Relaxed structures: Fm-3m HfN(100) on F-43m GaAs(110)

9 cells of HfN(100) on 4 of GaAs(110), with [01-2] along [1-1-1]; the film is strained by +2.2% and −3.6% in the plane and +0.4% along its normal. The learned potential PET-MAD placed the film on the substrate, for up to three pairs of terminations. DFT then relaxed up to 6 Å on each side of the interface, with the rest of the substrate held and the rest of the film rigid, and the same atoms of each slab alone.

The strained slab of Fm-3m HfN(100) alone (54 Hf and 54 N atoms), relaxed in r2SCAN+rVV10:
108
Lattice="7.9899 5.6497 0 -7.9899 5.6497 0 0 0 25.6" pbc="T T F"
N -0.718 2.728 7.084
N 3.721 3.356 7.084
N -3.381 4.612 7.084
N 1.058 5.239 7.084
N 5.497 5.867 7.084
N -6.044 6.495 7.084
N -1.605 7.123 7.084
N 2.833 7.75 7.084
N 0.17 9.634 7.084
Hf -0.274 0.531 7.25
Hf -2.937 2.415 7.25
Hf 1.502 3.042 7.25
Hf -5.6 4.298 7.25
Hf -1.161 4.925 7.25
Hf 3.277 5.553 7.25
Hf -3.825 6.809 7.25
Hf 0.614 7.436 7.25
Hf -2.049 9.32 7.25
N -0.274 0.531 9.343
N -2.937 2.415 9.343
N 1.502 3.042 9.343
N -5.6 4.298 9.343
N -1.161 4.926 9.343
N 3.277 5.553 9.343
N -3.825 6.809 9.343
N 0.614 7.436 9.343
N -2.049 9.32 9.343
Hf -0.718 2.728 9.463
Hf 3.721 3.356 9.463
Hf -3.381 4.612 9.463
Hf 1.058 5.239 9.463
Hf 5.497 5.867 9.463
Hf -6.044 6.495 9.463
Hf -1.605 7.123 9.463
Hf 2.834 7.75 9.463
Hf 0.17 9.634 9.463
Hf -0.274 0.531 11.617
Hf -2.937 2.415 11.617
Hf 1.502 3.042 11.617
Hf -5.6 4.298 11.617
Hf -1.161 4.925 11.617
Hf 3.277 5.553 11.617
Hf -3.825 6.809 11.617
Hf 0.614 7.437 11.617
Hf -2.049 9.32 11.617
N -0.717 2.728 11.733
N 3.721 3.356 11.733
N -3.381 4.612 11.733
N 1.058 5.239 11.733
N 5.497 5.867 11.733
N -6.044 6.495 11.733
N -1.605 7.123 11.733
N 2.833 7.75 11.733
N 0.17 9.634 11.733
N -0.274 0.531 13.926
N -2.937 2.415 13.926
Hf -0.717 2.728 13.926
N 1.502 3.042 13.926
Hf 3.721 3.356 13.926
N -5.6 4.298 13.926
Hf -3.381 4.612 13.926
N -1.161 4.926 13.926
Hf 1.058 5.239 13.926
N 3.278 5.553 13.926
Hf 5.497 5.867 13.926
Hf -6.044 6.495 13.926
N -3.825 6.809 13.926
Hf -1.605 7.123 13.926
N 0.614 7.437 13.926
Hf 2.834 7.75 13.926
N -2.049 9.32 13.926
Hf 0.17 9.634 13.926
Hf -0.274 0.531 16.179
Hf -2.937 2.414 16.179
N -0.716 2.728 16.2
Hf 1.502 3.042 16.179
N 3.723 3.356 16.2
Hf -5.6 4.298 16.179
N -3.38 4.611 16.2
Hf -1.161 4.925 16.179
N 1.059 5.239 16.2
Hf 3.277 5.553 16.179
N 5.498 5.867 16.2
N -6.043 6.494 16.2
Hf -3.825 6.809 16.179
N -1.604 7.122 16.2
Hf 0.614 7.436 16.179
N 2.835 7.75 16.2
Hf -2.049 9.32 16.179
N 0.171 9.633 16.2
Hf -0.715 2.729 18.345
Hf 3.724 3.357 18.345
Hf -3.378 4.613 18.345
Hf 1.06 5.24 18.345
Hf 5.499 5.868 18.345
Hf -6.042 6.496 18.345
Hf -1.603 7.124 18.345
Hf 2.836 7.751 18.345
Hf 0.173 9.635 18.345
N -0.271 0.531 18.547
N -2.934 2.414 18.547
N 1.505 3.042 18.547
N -5.597 4.297 18.547
N -1.158 4.925 18.547
N 3.28 5.553 18.547
N -3.822 6.808 18.547
N 0.617 7.436 18.547
N -2.046 9.319 18.547
